Relaxed structures: P6/mmm TaB2(10-12) on Fm-3m BaTe(100)

5 cells of TaB2(10-12) on 4 of BaTe(100), with [4-2-2-3] along [001]; the film is strained by +1.9% and +0.0% in the plane and −0.4% along its normal. The learned potential PET-MAD placed the film on the substrate, for up to three pairs of terminations. DFT then relaxed up to 6 Å on each side of the interface, with the rest of the substrate held and the rest of the film rigid, and the same atoms of each slab alone.

The strained slab of P6/mmm TaB2(10-12) alone (80 B and 40 Ta atoms), relaxed in r2SCAN+rVV10:
120
Lattice="4.9642 4.9642 0 -9.9285 9.9285 0 0 0 24" pbc="T T F"
Ta -1.456 2.825 6.884
Ta 4.5 4.811 6.884
Ta -2.449 5.804 6.884
Ta -3.442 8.782 6.884
Ta -4.435 11.761 6.884
B 0.674 1.882 7.005
B -0.318 4.86 7.004
B -1.312 7.838 7.006
B -8.262 8.831 7.007
B -2.305 10.817 7.006
B 0.733 3.558 7.142
B -0.26 6.536 7.142
B -7.21 7.529 7.142
B -1.252 9.515 7.142
B -8.202 10.508 7.142
Ta 1.7 5.536 8.089
Ta -5.25 6.529 8.089
Ta 0.707 8.514 8.089
Ta -6.243 9.507 8.089
Ta -7.236 12.486 8.089
B -1.03 1.316 8.56
B -2.023 4.295 8.56
B -3.015 7.273 8.559
B -4.008 10.252 8.559
B -5.001 13.231 8.559
B -2.257 2.558 9.002
B 3.7 4.544 9.002
B -3.25 5.537 9.002
B -4.243 8.515 9.002
B -5.236 11.494 9.002
Ta -0.001 3.318 9.475
Ta -0.994 6.296 9.475
Ta -1.987 9.275 9.475
Ta -8.937 10.268 9.475
Ta -2.98 12.253 9.475
B 2.243 4.064 9.913
B -4.707 5.057 9.913
B 1.25 7.042 9.913
B -5.7 8.035 9.913
B -6.693 11.014 9.913
B 2.014 2.332 10.356
B 1.021 5.31 10.356
B -5.929 6.303 10.356
B 0.028 8.289 10.356
B -6.922 9.281 10.356
Ta -2.672 4.075 10.853
Ta 3.285 6.061 10.853
Ta -3.665 7.054 10.852
Ta -4.658 10.032 10.853
Ta -5.651 13.011 10.852
B 0.578 1.853 11.313
B -0.415 4.832 11.313
B -1.407 7.81 11.313
B -8.357 8.803 11.313
B -2.4 10.789 11.313
B -0.636 3.097 11.779
B -1.628 6.075 11.779
B -2.621 9.054 11.779
B -9.571 10.047 11.779
B -3.614 12.033 11.779
Ta 1.619 3.849 12.252
Ta 0.626 6.827 12.252
Ta -6.324 7.82 12.252
Ta -0.367 9.806 12.252
Ta -7.317 10.798 12.252
B -2.076 2.617 12.701
B 3.881 4.603 12.701
B -3.069 5.596 12.701
B -4.062 8.574 12.701
B -5.055 11.553 12.701
B -3.298 3.865 13.157
B 2.659 5.85 13.157
B -4.291 6.843 13.157
B -5.284 9.822 13.157
B -6.277 12.8 13.157
Ta -0.063 1.633 13.654
Ta -1.056 4.612 13.654
Ta -2.049 7.59 13.654
Ta -3.042 10.569 13.654
Ta -4.035 13.547 13.654
B 2.191 2.385 14.087
B 1.198 5.364 14.087
B -5.752 6.357 14.087
B 0.205 8.342 14.087
B -6.745 9.335 14.087
B 0.943 3.623 14.549
B -0.05 6.602 14.549
B -7 7.595 14.549
B -1.043 9.58 14.549
B -7.993 10.573 14.549
Ta 3.241 4.388 14.97
Ta -3.709 5.381 14.97
Ta 2.248 7.367 14.97
Ta -4.702 8.36 14.97
Ta -5.694 11.338 14.97
B -0.496 3.144 15.649
B -1.489 6.123 15.649
B -2.481 9.101 15.649
B -9.431 10.094 15.649
B -3.474 12.08 15.649
B -0.704 1.42 16.105
B -1.697 4.398 16.105
B -2.69 7.377 16.105
B -3.683 10.355 16.105
B -4.675 13.334 16.105
Ta 1.619 2.193 16.325
Ta 0.626 5.172 16.325
Ta -0.367 8.15 16.325
Ta -7.317 9.143 16.325
Ta -1.36 11.129 16.325
B -3.187 3.901 16.895
B 2.771 5.886 16.895
B -4.179 6.879 16.895
B -5.172 9.857 16.895
B -6.165 12.836 16.895
B 2.519 4.147 17.145
B -4.431 5.139 17.145
B 1.526 7.125 17.145
B -5.424 8.118 17.145
B -6.417 11.097 17.145

The interface (80 B, 24 Ba, 40 Ta and 24 Te atoms), relaxed in r2SCAN+rVV10:
168
Lattice="4.9642 4.9642 0 -9.9285 9.9285 0 0 0 44.8" pbc="T T F"
Te 0.005 0.005 7.259
Ba -2.476 2.485 7.338
Te -4.959 4.969 7.259
Te 0.005 4.969 7.259
Ba -7.44 7.449 7.338
Ba -2.476 7.449 7.338
Te -4.959 9.933 7.259
Ba -7.44 12.414 7.338
Ba 0.006 0.006 10.74
Ba -4.958 4.97 10.74
Ba 0.006 4.97 10.74
Ba -4.958 9.934 10.74
Te -2.478 2.489 10.76
Te 2.486 2.489 10.76
Te -7.442 7.453 10.76
Te -2.478 7.453 10.76
Te 0 0 14.262
Ba -2.482 2.482 14.262
Ba 2.482 2.482 14.262
Te -4.964 4.964 14.262
Te 0 4.964 14.262
Ba -7.446 7.446 14.262
Ba -2.482 7.446 14.262
Te -4.964 9.928 14.262
Ba 0 0 17.772
Te -2.482 2.482 17.772
Te 2.482 2.482 17.772
Ba -4.964 4.964 17.772
Ba 0 4.964 17.772
Te -7.446 7.446 17.772
Te -2.482 7.446 17.772
Ba -4.964 9.928 17.772
Te -0.048 4.911 21.181
Ba 2.443 7.4 21.175
Te -4.929 14.768 21.213
Ba -7.355 7.395 21.276
Ba -2.406 7.53 21.306
Ba -7.48 12.343 21.288
Te -4.847 5.043 21.378
Te -4.946 9.948 21.388
Te 2.375 7.09 24.47
Ba -0.08 4.724 24.601
Ba 4.779 4.844 24.64
Te -2.249 8.055 24.726
Te -7.578 12.221 24.864
Ba -5.015 10.084 25.061
Ba -4.029 4.968 25.316
Te -6.75 7.138 25.477
B -2.185 8.568 27.018
B -3.329 11.513 27.115
B -0.23 2.629 27.229
B -1.239 5.566 27.221
B -9.171 9.53 27.277
B -0.441 0.874 27.538
B -1.44 3.856 27.471
B -2.414 6.787 27.536
B -3.426 9.821 27.532
B -4.464 12.802 27.458
Ta -8.205 11.563 27.966
Ta 0.734 4.575 28.132
Ta -0.254 7.518 28.106
Ta -7.194 8.56 28.079
Ta -1.247 10.556 28.095
B -2.922 3.36 28.323
B 3.037 5.346 28.318
B -3.916 6.333 28.31
B -4.912 9.313 28.316
B -5.898 12.303 28.365
B 2.828 3.623 28.784
B -4.125 4.607 28.763
B 1.837 6.597 28.778
B -5.122 7.593 28.793
B -6.112 10.579 28.758
Ta -0.886 2.371 29.431
Ta -2.884 8.336 29.364
Ta -3.868 11.304 29.43
Ta -1.889 5.365 29.456
Ta -4.851 14.299 29.452
B 1.39 3.12 29.834
B 0.394 6.115 29.849
B -6.569 7.112 29.833
B -0.61 9.092 29.812
B -7.557 10.108 29.808
B 1.147 1.402 30.288
B 0.148 4.373 30.313
B -0.845 7.363 30.312
B -7.803 8.356 30.304
B -1.843 10.331 30.315
Ta 2.393 5.124 30.803
Ta -4.567 6.124 30.777
Ta 1.397 8.108 30.795
Ta -5.551 9.098 30.782
Ta -6.534 12.081 30.794
B -3.297 9.843 31.242
B -0.314 0.921 31.262
B -1.312 3.891 31.265
B -2.304 6.872 31.251
B -4.284 12.835 31.271
B -1.55 2.152 31.71
B -2.546 5.131 31.716
B -3.535 8.11 31.696
B -4.525 11.089 31.702
B -5.517 14.07 31.719
Ta -2.269 11.841 32.149
Ta 0.708 2.909 32.153
Ta -0.29 5.886 32.152
Ta -1.275 8.866 32.157
Ta -8.221 9.867 32.156
B 2.968 3.661 32.641
B -3.982 4.654 32.641
B 1.975 6.64 32.641
B -4.974 7.633 32.641
B -5.967 10.611 32.641
B 1.757 4.912 33.103
B -5.193 5.905 33.103
B 0.764 7.891 33.103
B -6.185 8.883 33.103
B -7.178 11.862 33.103
Ta -1.943 3.679 33.584
Ta 4.014 5.664 33.584
Ta -2.936 6.657 33.584
Ta -3.929 9.636 33.584
Ta -4.922 12.614 33.584
B 1.31 1.454 34.035
B 0.317 4.433 34.035
B -0.675 7.412 34.035
B -7.626 8.404 34.035
B -1.668 10.39 34.035
B 0.082 2.7 34.488
B -0.911 5.679 34.488
B -1.904 8.657 34.488
B -8.854 9.65 34.488
B -2.897 11.636 34.488
Ta 2.334 3.449 34.941
Ta 1.341 6.427 34.941
Ta -5.609 7.42 34.941
Ta 0.348 9.406 34.941
Ta -6.602 10.399 34.941
B -1.373 2.215 35.425
B -2.366 5.194 35.425
B -3.359 8.172 35.425
B -4.352 11.151 35.425
B -5.344 14.13 35.425
B -2.614 3.456 35.875
B 3.343 5.442 35.875
B -3.607 6.435 35.875
B -4.6 9.413 35.875
B -5.593 12.392 35.875
Ta 0.667 1.24 36.311
Ta -0.326 4.219 36.311
Ta -1.319 7.197 36.311
Ta -2.312 10.176 36.311
Ta -3.305 13.155 36.311
B 1.825 4.934 37.091
B -5.125 5.926 37.091
B 0.832 7.912 37.091
B -6.117 8.905 37.091
B -7.11 11.883 37.091
B 1.676 3.229 37.229
B 0.684 6.208 37.229
B -6.266 7.2 37.229
B -0.309 9.186 37.229
B -7.259 10.179 37.229
Ta 3.889 3.969 37.573
Ta -3.061 4.962 37.573
Ta 2.896 6.948 37.573
Ta -4.054 7.941 37.573
Ta -5.047 10.919 37.573

The strained slab of P6/mmm TaB2(10-12) alone (80 B and 40 Ta atoms), relaxed in r2SCAN+rVV10:
120
Lattice="4.9642 4.9642 0 -9.9285 9.9285 0 0 0 24" pbc="T T F"
B -0.173 2.622 6.799
B -1.166 5.601 6.799
B -2.158 8.579 6.799
B -9.108 9.572 6.799
B -3.151 11.558 6.799
B -0.413 0.885 7.065
B -1.406 3.864 7.065
B -2.399 6.842 7.065
B -3.391 9.821 7.065
B -4.384 12.8 7.065
Ta 0.751 4.584 7.647
Ta -0.242 7.562 7.647
Ta -7.192 8.555 7.647
Ta -1.235 10.541 7.647
Ta -8.185 11.534 7.647
B -2.887 3.372 7.895
B 3.07 5.358 7.895
B -3.88 6.351 7.895
B -4.873 9.329 7.895
B -5.866 12.308 7.895
B 2.857 3.633 8.353
B -4.093 4.626 8.353
B 1.864 6.612 8.353
B -5.086 7.605 8.353
B -6.079 10.583 8.353
Ta -0.877 2.385 9.011
Ta -1.87 5.364 9.011
Ta -2.863 8.342 9.011
Ta -3.856 11.321 9.011
Ta -4.848 14.3 9.011
B 1.413 3.147 9.403
B 0.42 6.125 9.403
B -6.53 7.118 9.403
B -0.573 9.104 9.403
B -7.522 10.097 9.403
B 1.166 1.412 9.868
B 0.173 4.39 9.868
B -0.819 7.369 9.868
B -7.769 8.361 9.868
B -1.812 10.347 9.868
Ta 2.421 5.136 10.367
Ta -4.529 6.128 10.367
Ta 1.428 8.114 10.367
Ta -5.522 9.107 10.367
Ta -6.515 12.085 10.367
B -0.285 0.927 10.837
B -1.278 3.905 10.837
B -2.271 6.884 10.837
B -3.264 9.863 10.837
B -4.257 12.841 10.837
B -1.516 2.164 11.286
B -2.509 5.143 11.286
B -3.502 8.122 11.286
B -4.495 11.1 11.286
B -5.487 14.079 11.286
Ta 0.742 2.918 11.729
Ta -0.251 5.897 11.729
Ta -1.243 8.876 11.729
Ta -8.193 9.868 11.729
Ta -2.236 11.854 11.729
B 2.999 3.671 12.216
B -3.95 4.664 12.216
B 2.007 6.649 12.216
B -4.943 7.642 12.216
B -5.936 10.621 12.216
B 1.788 4.921 12.678
B -5.162 5.914 12.678
B 0.796 7.9 12.678
B -6.154 8.893 12.678
B -7.147 11.871 12.678
Ta -1.912 3.688 13.159
Ta 4.045 5.674 13.159
Ta -2.905 6.667 13.159
Ta -3.898 9.645 13.159
Ta -4.891 12.624 13.159
B 1.341 1.464 13.61
B 0.348 4.442 13.61
B -0.644 7.421 13.61
B -7.594 8.414 13.61
B -1.637 10.4 13.61
B 0.113 2.709 14.063
B -0.88 5.688 14.063
B -1.873 8.667 14.063
B -8.823 9.659 14.063
B -2.866 11.645 14.063
Ta 2.365 3.458 14.515
Ta 1.372 6.437 14.515
Ta -5.578 7.43 14.515
Ta 0.379 9.415 14.515
Ta -6.571 10.408 14.515
B -1.342 2.225 15
B -2.335 5.203 15
B -3.328 8.182 15
B -4.321 11.161 15
B -5.313 14.139 15
B -2.583 3.466 15.45
B 3.374 5.451 15.45
B -3.576 6.444 15.45
B -4.569 9.423 15.45
B -5.561 12.401 15.45
Ta 0.698 1.25 15.886
Ta -0.295 4.229 15.886
Ta -1.288 7.207 15.886
Ta -2.281 10.186 15.886
Ta -3.273 13.164 15.886
B 1.856 4.943 16.666
B -5.093 5.936 16.666
B 0.864 7.922 16.666
B -6.086 8.915 16.666
B -7.079 11.893 16.666
B 1.708 3.239 16.804
B 0.715 6.217 16.804
B -6.235 7.21 16.804
B -0.278 9.196 16.804
B -7.228 10.188 16.804
Ta 3.92 3.979 17.148
Ta -3.03 4.972 17.148
Ta 2.927 6.957 17.148
Ta -4.023 7.95 17.148
Ta -5.016 10.929 17.148
